Relaxed structures: Pmc21 AlGaN2(010) [wurtzite (10-10)] on C2/c ZnSiO3(100)

3 cells of AlGaN2(010) on 1 of ZnSiO3(100), with [001] along [001]; the film is strained by +3.9% and −3.4% in the plane and +0.3% along its normal. The learned potential PET-MAD placed the film on the substrate, for up to three pairs of terminations. DFT then relaxed up to 6 Å on each side of the interface, with the rest of the substrate held and the rest of the film rigid, and the same atoms of each slab alone.

The strained slab of Pmc21 AlGaN2(010) [wurtzite (10-10)] alone (24 Al, 24 Ga and 48 N atoms), relaxed in r2SCAN+rVV10:
96
Lattice="5.2836 0 0 0 9.1084 0 0 0 33.6" pbc="T T F"
N 2.779 2.484 6.869
N 2.779 5.52 6.869
N 2.779 8.556 6.869
Ga 0.987 2.484 7.083
Ga 0.987 5.52 7.083
Ga 0.987 8.556 7.083
Al 3.423 0.966 7.642
Al 3.423 4.002 7.642
Al 3.423 7.038 7.642
N 0.07 0.966 7.753
N 0.07 4.002 7.753
N 0.07 7.038 7.753
N 2.733 0.966 9.481
N 2.733 4.003 9.481
N 2.732 7.039 9.481
Al 0.818 0.966 9.562
Al 0.818 4.002 9.562
Al 0.818 7.038 9.562
N 0.154 2.484 10.421
Ga 3.435 2.485 10.429
N 0.154 5.52 10.421
Ga 3.435 5.521 10.429
N 0.154 8.556 10.421
Ga 3.435 8.557 10.429
Ga 0.806 2.483 12.26
N 2.801 2.487 12.28
Ga 0.806 5.519 12.26
N 2.801 5.524 12.28
Ga 0.806 8.556 12.26
N 2.801 8.56 12.28
N 0.089 0.961 13.224
Al 3.448 0.968 13.177
N 0.089 3.997 13.224
Al 3.448 4.004 13.177
N 0.089 7.033 13.224
Al 3.448 7.04 13.177
N 2.73 0.962 14.925
N 2.73 3.998 14.925
N 2.73 7.034 14.925
Al 0.804 0.968 14.973
Al 0.804 4.004 14.973
Al 0.804 7.04 14.973
N 0.158 2.488 15.87
Ga 3.447 2.484 15.891
N 0.158 5.524 15.87
Ga 3.447 5.52 15.891
N 0.158 8.56 15.87
Ga 3.447 8.556 15.891
Ga 0.806 2.483 17.71
N 2.801 2.487 17.731
Ga 0.806 5.519 17.71
N 2.801 5.524 17.731
Ga 0.806 8.556 17.71
N 2.801 8.56 17.731
Al 3.448 0.968 18.627
Al 3.448 4.004 18.627
Al 3.448 7.04 18.627
N 0.089 0.961 18.674
N 0.089 3.997 18.674
N 0.089 7.033 18.674
Al 0.804 0.968 20.423
N 2.73 0.962 20.375
Al 0.804 4.004 20.423
N 2.73 3.998 20.375
Al 0.804 7.04 20.423
N 2.73 7.034 20.375
N 0.158 2.488 21.32
Ga 3.447 2.484 21.341
N 0.158 5.524 21.32
Ga 3.447 5.52 21.341
N 0.158 8.56 21.32
Ga 3.447 8.556 21.341
Ga 0.79 2.486 23.168
N 2.792 2.484 23.18
Ga 0.79 5.522 23.168
N 2.792 5.52 23.18
Ga 0.79 8.558 23.168
N 2.792 8.556 23.18
Al 3.462 0.966 24.029
Al 3.462 4.002 24.029
Al 3.462 7.038 24.029
N 0.09 0.968 24.12
N 0.09 4.004 24.12
N 0.09 7.04 24.12
N 2.718 0.966 25.842
N 2.718 4.002 25.842
N 2.718 7.038 25.842
Al 0.791 0.966 25.949
Al 0.791 4.002 25.949
Al 0.791 7.038 25.949
Ga 3.643 2.484 26.502
Ga 3.643 5.52 26.502
Ga 3.643 8.556 26.502
N 0.151 2.484 26.726
N 0.151 5.52 26.726
N 0.151 8.556 26.726
